Relaxed point defects in Zn2SiO4 (Pbca)

Each is one defect in a periodic cell, named by the atoms that it adds and removes. Nearby atoms may have rearranged, and its site needn't be the most stable one. Unless it was free, the lattice is the bulk crystal's, which may come from another functional.

Li in place of one Zn atom (LiO128Si32Zn63, charge -1), relaxed in r2SCAN:
224
Lattice="0 10.9045 -9.6774 0 -10.9045 -9.6774 -12.2164 0 -9.6774" pbc="T T T"
O -11.621 -0.131 -26.8
Zn -11.276 -0.703 -24.974
O -9.621 -1.487 -24.371
O -11.751 3.953 -24.357
O -11.299 1.074 -23.976
O -8.7 1.488 -24.012
Zn -7.053 0.691 -23.414
Si -11.377 -4.095 -23.044
Si -10.004 1.367 -23.034
Zn -9.502 -1.737 -22.404
Zn -11.86 3.78 -22.334
O -11.183 -2.743 -22.116
O -10.2 2.709 -22.104
O -11.625 -5.311 -21.973
O -9.756 0.145 -21.967
O -3.655 0.146 -21.967
O -11.644 5.625 -21.934
O -6.702 0.145 -21.58
O -8.132 -2.739 -21.43
O -7.153 2.714 -21.437
Zn -6.448 -1.738 -21.145
Zn -8.849 3.737 -21.126
Si -8.323 -4.095 -20.509
Si -6.951 1.365 -20.514
Zn -11.274 -4.763 -20.141
Zn -10.101 0.701 -20.134
Zn -3.996 0.698 -20.133
Li -11.296 6.115 -20.122
O -7.02 -4.379 -19.576
O -8.248 1.07 -19.576
O -2.144 1.086 -19.575
O -11.756 -9.409 -19.535
O -9.624 -3.971 -19.532
O -11.76 1.461 -19.536
O -5.649 1.488 -19.536
O -9.629 6.927 -19.541
O -8.694 -6.933 -19.17
O -6.567 -1.49 -19.174
O -8.675 3.94 -19.163
O -11.283 4.325 -19.161
O -11.297 -6.529 -19.128
O -10.074 -1.084 -19.134
O -3.967 -1.072 -19.132
O -5.19 4.373 -19.134
Zn -7.029 -6.156 -18.577
Zn -8.22 -0.698 -18.577
Zn -2.115 -0.694 -18.574
Zn -7.053 4.777 -18.58
Si -9.994 -6.811 -18.19
Si -11.376 -1.362 -18.196
Si -5.266 -1.363 -18.196
Si -10.005 4.091 -18.218
Si -3.889 4.093 -18.198
Si -11.375 9.55 -18.188
Zn -11.875 -9.162 -17.562
Zn -9.503 -3.718 -17.557
Zn -3.378 -3.718 -17.577
Zn -5.766 1.741 -17.566
Zn -11.865 1.753 -17.572
Zn -9.514 7.18 -17.632
O -10.189 -8.167 -17.275
O -11.184 -2.716 -17.272
O -5.069 -2.712 -17.27
O -10.183 2.736 -17.269
O -4.08 2.737 -17.278
O -11.174 8.217 -17.242
O -9.753 -5.598 -17.118
O -3.651 -5.595 -17.126
O -11.62 -0.145 -17.13
O -5.513 -0.143 -17.13
O -9.751 5.301 -17.135
O -3.641 5.307 -17.127
O -6.7 -5.598 -16.744
O -8.559 -0.143 -16.745
O -2.461 -0.145 -16.738
O -6.687 5.302 -16.739
O -7.138 -8.166 -16.594
O -8.125 -2.713 -16.597
O -2.017 -2.714 -16.592
O -7.129 2.73 -16.584
O -1.029 2.738 -16.588
O -8.142 8.185 -16.603
Zn -8.822 -9.17 -16.303
Zn -6.442 -3.716 -16.307
Zn -8.822 1.742 -16.31
Zn -2.711 1.739 -16.303
Zn -6.463 7.189 -16.318
Si -6.949 -6.81 -15.671
Si -8.318 -1.358 -15.675
Si -2.213 -1.363 -15.67
Si -6.937 4.088 -15.671
Si -0.829 4.089 -15.656
Si -8.325 9.534 -15.677
Zn -3.993 -6.15 -15.297
Zn -10.111 -6.132 -15.27
Zn -11.276 -0.7 -15.292
Zn -5.163 -0.692 -15.296
Zn -10.098 4.757 -15.317
Zn -3.984 4.767 -15.288
O -5.647 -6.939 -14.695
O -8.249 -6.525 -14.737
O -2.139 -6.535 -14.744
O -9.616 -1.475 -14.699
O -3.515 -1.484 -14.693
O -7.015 -1.079 -14.739
O -0.914 -1.074 -14.731
O -11.751 3.971 -14.705
O -5.635 3.967 -14.692
O -8.24 4.37 -14.736
O -2.138 4.371 -14.729
O -7.021 9.821 -14.74
O -5.198 -9.826 -14.297
O -10.082 -4.367 -14.278
O -3.959 -4.37 -14.303
O -6.564 -3.969 -14.338
O -0.457 -3.967 -14.347
O -11.304 1.075 -14.286
O -5.196 1.081 -14.291
O -8.699 1.485 -14.336
O -2.595 1.486 -14.335
O -10.071 6.527 -14.294
O -3.962 6.534 -14.289
O -6.571 6.938 -14.344
Zn -2.107 -4.762 -13.748
Zn -8.229 -4.742 -13.722
Zn -7.049 0.692 -13.733
Zn -0.933 0.711 -13.736
Zn -8.221 6.143 -13.742
Zn -2.098 6.142 -13.703
Si -3.896 -9.543 -13.359
Si -5.261 -4.092 -13.364
Si -9.998 1.359 -13.356
Si -3.892 1.364 -13.355
Si -5.271 6.817 -13.365
Si -11.389 -4.097 -13.321
Zn -5.782 -7.187 -12.721
Zn -9.508 -1.747 -12.719
Zn -3.392 -1.736 -12.724
Zn -11.879 3.71 -12.741
Zn -5.761 3.715 -12.722
Zn -3.389 9.164 -12.723
O -11.198 -2.695 -12.476
O -4.09 -8.188 -12.438
O -5.073 -2.738 -12.44
O -10.194 2.717 -12.437
O -4.082 2.714 -12.428
O -5.084 8.173 -12.446
O -5.492 -5.31 -12.298
O -9.745 0.148 -12.287
O -3.649 0.145 -12.288
O -5.53 5.602 -12.297
O -8.523 -5.314 -11.901
O -2.453 -5.31 -11.909
O -6.698 0.144 -11.9
O -0.599 0.137 -11.907
O -8.571 5.596 -11.903
O -2.5 5.605 -11.886
O -1.033 -8.195 -11.764
O -8.126 -2.745 -11.768
O -2.02 -2.741 -11.758
O -7.138 2.714 -11.755
O -1.035 2.699 -11.768
O -2.036 8.174 -11.753
Zn -2.713 -7.191 -11.468
Zn -6.459 -1.749 -11.47
Zn -0.337 -1.739 -11.469
Zn -8.822 3.714 -11.465
Zn -2.7 3.722 -11.454
Zn -0.333 9.129 -11.442
Si -0.839 -9.547 -10.835
Si -8.345 -4.092 -10.816
Si -2.212 -4.096 -10.837
Si -6.947 1.359 -10.832
Si -0.842 1.356 -10.837
Si -2.214 6.821 -10.813
Zn -5.174 -4.754 -10.462
Zn -10.107 0.692 -10.455
Zn -3.995 0.698 -10.454
Zn -5.163 6.144 -10.466
O -7.007 -4.363 -9.904
O -0.91 -4.377 -9.9
O -3.512 -3.972 -9.86
O -8.249 1.079 -9.896
O -2.145 1.074 -9.898
O -5.647 1.486 -9.855
O -0.926 6.572 -9.89
O -3.543 6.959 -9.858
O -2.585 -6.935 -9.496
O -6.567 -1.48 -9.499
O -0.46 -1.494 -9.497
O -3.965 -1.082 -9.458
O -2.563 3.974 -9.486
O -5.177 4.369 -9.461
O -0.461 9.439 -9.484
O -10.077 -1.067 -9.45
Zn -0.862 4.825 -8.981
Zn -0.934 -6.145 -8.884
Zn -8.226 -0.707 -8.899
Zn -2.109 -0.696 -8.901
Si -5.268 -1.36 -8.522
Si -3.869 4.094 -8.523
Zn -3.394 -3.715 -7.887
Zn -5.759 1.745 -7.885
O -5.076 -2.713 -7.598
O -4.074 2.738 -7.599
O -5.511 -0.142 -7.453
O -0.586 -5.6 -7.053
O -8.565 -0.147 -7.063
O -2.466 -0.149 -7.069
O -0.598 5.296 -7.081
O -2.02 -2.715 -6.922
O -1.025 2.72 -6.905
Zn -0.334 7.17 -6.663
Zn -0.333 -3.715 -6.605
Zn -2.705 1.735 -6.628
Si -2.217 -1.363 -5.999
Si -0.837 4.088 -6.01
Zn -5.17 -0.698 -5.62
O -0.916 -1.077 -5.065
O -3.517 -1.485 -5.02
O -0.464 -3.967 -4.654
O -2.592 1.479 -4.654
Zn -0.941 0.68 -4.045
O -0.595 0.132 -2.212

Li in place of one Zn atom (LiO128Si32Zn63, atomic moments summing to 0.9 μB), relaxed in r2SCAN:
224
Lattice="0 10.9045 -9.6774 0 -10.9045 -9.6774 -12.2164 0 -9.6774" pbc="T T T"
O -11.625 -0.143 -26.809
Zn -11.275 -0.7 -24.977
O -9.621 -1.483 -24.37
O -11.748 3.962 -24.359
O -11.299 1.077 -23.976
O -8.699 1.493 -24.012
Zn -7.049 0.695 -23.414
Si -11.374 -4.093 -23.04
Si -10.002 1.367 -23.036
Zn -9.5 -1.735 -22.402
Zn -11.864 3.757 -22.358
O -11.182 -2.74 -22.116
O -10.197 2.717 -22.108
O -11.622 -5.311 -21.973
O -9.757 0.149 -21.968
O -3.649 0.149 -21.968
O -11.613 5.611 -21.937
O -6.7 0.146 -21.581
O -8.129 -2.738 -21.432
O -7.143 2.715 -21.435
Zn -6.447 -1.736 -21.147
Zn -8.829 3.719 -21.133
Si -8.321 -4.093 -20.512
Si -6.947 1.363 -20.512
Zn -11.271 -4.763 -20.141
Zn -10.1 0.695 -20.132
Zn -3.994 0.699 -20.134
Li -11.254 6.129 -20.131
O -7.016 -4.378 -19.577
O -8.248 1.075 -19.576
O -2.141 1.084 -19.574
O -11.755 -9.416 -19.533
O -9.621 -3.971 -19.534
O -11.751 1.488 -19.536
O -5.646 1.488 -19.535
O -9.612 6.938 -19.524
O -8.69 -6.935 -19.169
O -6.567 -1.488 -19.176
O -8.683 3.953 -19.165
O -11.293 -6.531 -19.129
O -10.073 -1.083 -19.136
O -3.966 -1.076 -19.135
O -11.283 4.352 -19.143
O -5.183 4.371 -19.136
Zn -7.027 -6.155 -18.582
Zn -8.22 -0.698 -18.577
Zn -2.114 -0.691 -18.575
Zn -7.038 4.761 -18.579
Si -9.991 -6.812 -18.191
Si -11.375 -1.363 -18.197
Si -5.267 -1.361 -18.198
Si -9.993 4.09 -18.2
Si -3.882 4.09 -18.197
Si -11.379 9.536 -18.193
Zn -11.872 -9.166 -17.562
Zn -9.5 -3.717 -17.565
Zn -3.387 -3.71 -17.569
Zn -11.865 1.743 -17.564
Zn -5.762 1.738 -17.565
Zn -9.504 7.186 -17.604
O -10.187 -8.168 -17.273
O -11.181 -2.717 -17.274
O -5.072 -2.714 -17.275
O -10.18 2.735 -17.268
O -4.078 2.736 -17.276
O -11.178 8.2 -17.252
O -9.751 -5.598 -17.118
O -3.645 -5.589 -17.128
O -11.618 -0.146 -17.129
O -5.513 -0.145 -17.13
O -9.761 5.304 -17.125
O -3.639 5.306 -17.127
O -6.694 -5.6 -16.748
O -8.563 -0.149 -16.743
O -2.458 -0.146 -16.74
O -6.693 5.304 -16.743
O -7.135 -8.166 -16.594
O -8.127 -2.72 -16.595
O -2.015 -2.716 -16.594
O -7.131 2.734 -16.592
O -1.026 2.737 -16.587
O -8.135 8.186 -16.597
Zn -8.817 -9.172 -16.306
Zn -6.444 -3.717 -16.31
Zn -8.815 1.734 -16.307
Zn -2.709 1.737 -16.304
Zn -6.454 7.19 -16.314
Si -6.944 -6.811 -15.673
Si -8.319 -1.365 -15.673
Si -2.211 -1.363 -15.671
Si -6.939 4.089 -15.673
Si -0.829 4.089 -15.662
Si -8.323 9.538 -15.674
Zn -10.102 -6.148 -15.282
Zn -3.992 -6.146 -15.297
Zn -11.274 -0.699 -15.293
Zn -5.164 -0.694 -15.297
Zn -10.095 4.756 -15.296
Zn -3.987 4.761 -15.292
O -2.136 -6.527 -14.753
O -5.642 -6.937 -14.698
O -8.243 -6.52 -14.735
O -9.62 -1.493 -14.697
O -3.513 -1.486 -14.695
O -7.017 -1.082 -14.736
O -0.911 -1.076 -14.733
O -11.752 3.972 -14.709
O -5.639 3.967 -14.694
O -8.241 4.372 -14.737
O -2.136 4.374 -14.731
O -7.02 9.825 -14.738
O -5.194 -9.823 -14.298
O -10.077 -4.385 -14.262
O -3.962 -4.37 -14.3
O -6.567 -3.97 -14.338
O -0.456 -3.971 -14.343
O -11.301 1.076 -14.291
O -5.193 1.08 -14.293
O -8.696 1.483 -14.336
O -2.59 1.487 -14.334
O -10.07 6.53 -14.294
O -3.962 6.536 -14.297
O -6.568 6.938 -14.342
Zn -2.109 -4.759 -13.743
Zn -8.216 -4.749 -13.717
Zn -7.046 0.693 -13.733
Zn -0.934 0.704 -13.735
Zn -8.218 6.148 -13.74
Zn -2.106 6.151 -13.734
Si -3.891 -9.541 -13.362
Si -5.263 -4.091 -13.363
Si -9.997 1.361 -13.358
Si -3.891 1.362 -13.356
Si -5.268 6.817 -13.365
Si -11.386 -4.085 -13.324
Zn -5.77 -7.193 -12.726
Zn -9.499 -1.737 -12.718
Zn -3.389 -1.737 -12.725
Zn -11.877 3.712 -12.738
Zn -5.765 3.716 -12.724
Zn -3.395 9.174 -12.732
O -11.188 -2.705 -12.457
O -4.084 -8.187 -12.439
O -5.072 -2.739 -12.438
O -10.193 2.717 -12.439
O -4.083 2.714 -12.429
O -5.077 8.17 -12.441
O -5.506 -5.311 -12.298
O -9.747 0.149 -12.287
O -3.645 0.145 -12.289
O -5.519 5.602 -12.295
O -8.557 -5.311 -11.892
O -2.454 -5.309 -11.908
O -6.698 0.144 -11.9
O -0.593 0.147 -11.902
O -8.566 5.596 -11.904
O -2.489 5.598 -11.909
O -1.03 -8.194 -11.763
O -8.123 -2.75 -11.767
O -2.016 -2.74 -11.759
O -7.139 2.715 -11.754
O -1.03 2.716 -11.761
O -2.03 8.169 -11.774
Zn -2.71 -7.191 -11.466
Zn -6.451 -1.743 -11.471
Zn -0.336 -1.736 -11.471
Zn -8.822 3.714 -11.465
Zn -2.709 3.715 -11.461
Zn -0.335 9.151 -11.455
Si -0.838 -9.544 -10.834
Si -8.335 -4.088 -10.814
Si -2.208 -4.094 -10.837
Si -6.946 1.36 -10.832
Si -0.836 1.365 -10.834
Si -2.223 6.818 -10.849
Zn -5.158 -4.762 -10.466
Zn -10.104 0.693 -10.453
Zn -3.994 0.696 -10.455
Zn -5.164 6.154 -10.466
O -0.902 6.535 -9.95
O -7.001 -4.38 -9.912
O -0.906 -4.376 -9.9
O -3.509 -3.971 -9.86
O -8.248 1.076 -9.895
O -2.141 1.085 -9.899
O -5.645 1.489 -9.856
O -3.519 6.955 -9.863
O -2.58 -6.938 -9.495
O -6.569 -1.489 -9.499
O -0.458 -1.486 -9.499
O -10.08 -1.077 -9.454
O -3.965 -1.081 -9.461
O -2.553 3.998 -9.491
O -5.168 4.378 -9.467
O -0.469 9.406 -9.487
Zn -0.865 4.819 -8.97
Zn -0.93 -6.145 -8.888
Zn -8.224 -0.706 -8.898
Zn -2.11 -0.695 -8.904
Si -5.267 -1.362 -8.524
Si -3.865 4.101 -8.524
Zn -3.392 -3.716 -7.888
Zn -5.756 1.744 -7.886
O -5.074 -2.715 -7.6
O -4.067 2.743 -7.609
O -5.51 -0.143 -7.457
O -0.583 -5.599 -7.055
O -8.567 -0.149 -7.064
O -2.461 -0.148 -7.071
O -0.597 5.301 -7.092
O -2.019 -2.717 -6.92
O -1.025 2.726 -6.915
Zn -0.337 -3.714 -6.62
Zn -2.705 1.733 -6.631
Zn -0.331 7.18 -6.637
Si -2.214 -1.362 -6
Si -0.836 4.088 -6.014
Zn -5.169 -0.693 -5.623
O -0.914 -1.079 -5.063
O -3.517 -1.483 -5.024
O -0.456 -3.964 -4.652
O -2.588 1.484 -4.659
Zn -0.938 0.686 -4.05
O -0.593 0.138 -2.217
